Relaxed structures: Fm-3m YN(100) on P2/c ScTaO4(010)

2 cells of YN(100) on 1 of ScTaO4(010), with [010] along [100]; the film is strained by +4.8% and −2.0% in the plane and −0.3% along its normal. The learned potential PET-MAD placed the film on the substrate, for up to three pairs of terminations. DFT then relaxed up to 6 Å on each side of the interface, with the rest of the substrate held and the rest of the film rigid, and the same atoms of each slab alone.

The interface (20 N, 32 O, 8 Sc, 8 Ta and 20 Y atoms), relaxed in r2SCAN+rVV10:
88
Lattice="4.8034 0 0 0.1299 5.1068 0 0 0 60.48" pbc="T T F"
O 3.561 0.28 7.593
O 1.292 2.287 7.592
Sc 4.893 3.837 8.202
Ta 2.425 1.281 8.68
O 3.543 2.829 9.212
O 1.44 4.843 9.217
O 3.469 0.292 10.366
O 1.389 2.269 10.364
Ta 2.499 3.831 10.824
Sc 0.033 1.276 11.583
O 3.742 3.024 11.98
O 1.253 4.637 11.981
O 3.681 0.482 13.258
O 1.187 2.072 13.258
Sc 0.097 3.83 13.613
Ta 2.434 1.277 14.438
O 3.522 2.881 14.846
O 1.476 4.779 14.846
O 3.458 0.328 16.043
O 1.411 2.226 16.043
Ta 2.499 3.83 16.452
Sc 0.032 1.277 17.277
O 3.746 3.035 17.632
O 1.252 4.625 17.632
O 3.681 0.482 18.933
O 1.187 2.072 18.933
Sc 0.097 3.83 19.289
Ta 2.434 1.277 20.113
O 3.522 2.881 20.522
O 1.476 4.779 20.522
O 3.458 0.328 21.719
O 1.411 2.226 21.719
Ta 2.499 3.83 22.127
Sc 0.032 1.277 22.952
O 3.746 3.035 23.307
O 1.252 4.625 23.307
O 3.705 0.497 24.638
O 1.209 2.082 24.575
Sc 0.102 3.824 24.961
Ta 2.429 1.301 25.779
O 1.486 4.802 26.142
O 3.504 2.917 26.203
O 1.318 2.278 27.305
O 3.414 0.362 27.489
Ta 2.461 3.876 27.79
Sc 0.092 1.415 28.622
O 1.095 4.638 28.843
O 3.387 2.758 28.981
N 0.467 1.729 30.841
Y 0.507 4.287 31.032
Y 2.836 1.717 31.08
N 3.005 4.549 31.243
Y 0.459 1.753 33.491
N 2.863 1.829 33.455
N 0.54 4.306 33.476
Y 2.928 4.301 33.469
N 0.467 1.775 35.899
Y 2.869 1.775 35.899
Y 0.532 4.329 35.899
N 2.934 4.329 35.899
Y 0.467 1.775 38.335
N 2.869 1.775 38.335
N 0.532 4.329 38.335
Y 2.934 4.329 38.335
N 0.467 1.775 40.77
Y 2.869 1.775 40.77
Y 0.532 4.329 40.77
N 2.934 4.329 40.77
Y 0.467 1.775 43.206
N 2.869 1.775 43.206
N 0.532 4.329 43.206
Y 2.934 4.329 43.206
N 0.467 1.775 45.642
Y 2.869 1.775 45.642
Y 0.532 4.329 45.642
N 2.934 4.329 45.642
Y 0.467 1.775 48.077
N 2.869 1.775 48.077
N 0.532 4.329 48.077
Y 2.934 4.329 48.077
N 0.466 1.772 50.535
Y 2.869 1.776 50.517
Y 0.533 4.33 50.517
N 2.932 4.325 50.535
N 2.868 1.772 52.848
N 0.531 4.325 52.848
Y 0.466 1.77 52.881
Y 2.933 4.324 52.881

The strained slab of Fm-3m YN(100) alone (20 N and 20 Y atoms), relaxed in r2SCAN+rVV10:
40
Lattice="4.8034 0 0 0.1299 5.1068 0 0 0 35.84" pbc="T T F"
Y 2.872 1.722 7.036
Y 0.535 4.275 7.035
N 0.473 1.881 7.078
N 2.939 4.434 7.078
Y 0.472 1.765 9.401
N 2.875 1.776 9.383
N 0.538 4.33 9.384
Y 2.939 4.319 9.401
N 0.473 1.777 11.831
Y 2.874 1.777 11.831
Y 0.538 4.33 11.831
N 2.939 4.33 11.831
Y 0.473 1.777 14.267
N 2.874 1.777 14.267
N 0.538 4.33 14.267
Y 2.939 4.33 14.267
N 0.473 1.777 16.702
Y 2.874 1.777 16.702
Y 0.538 4.33 16.702
N 2.939 4.33 16.702
Y 0.473 1.777 19.138
N 2.874 1.777 19.138
N 0.538 4.33 19.138
Y 2.939 4.33 19.138
N 0.473 1.777 21.574
Y 2.874 1.777 21.574
Y 0.538 4.33 21.574
N 2.939 4.33 21.574
Y 0.473 1.777 24.009
N 2.874 1.777 24.009
N 0.538 4.33 24.009
Y 2.939 4.33 24.009
Y 2.875 1.778 26.449
Y 0.538 4.331 26.449
N 0.471 1.773 26.467
N 2.938 4.327 26.467
Y 0.472 1.772 28.813
N 2.873 1.774 28.78
N 0.536 4.327 28.78
Y 2.938 4.325 28.813
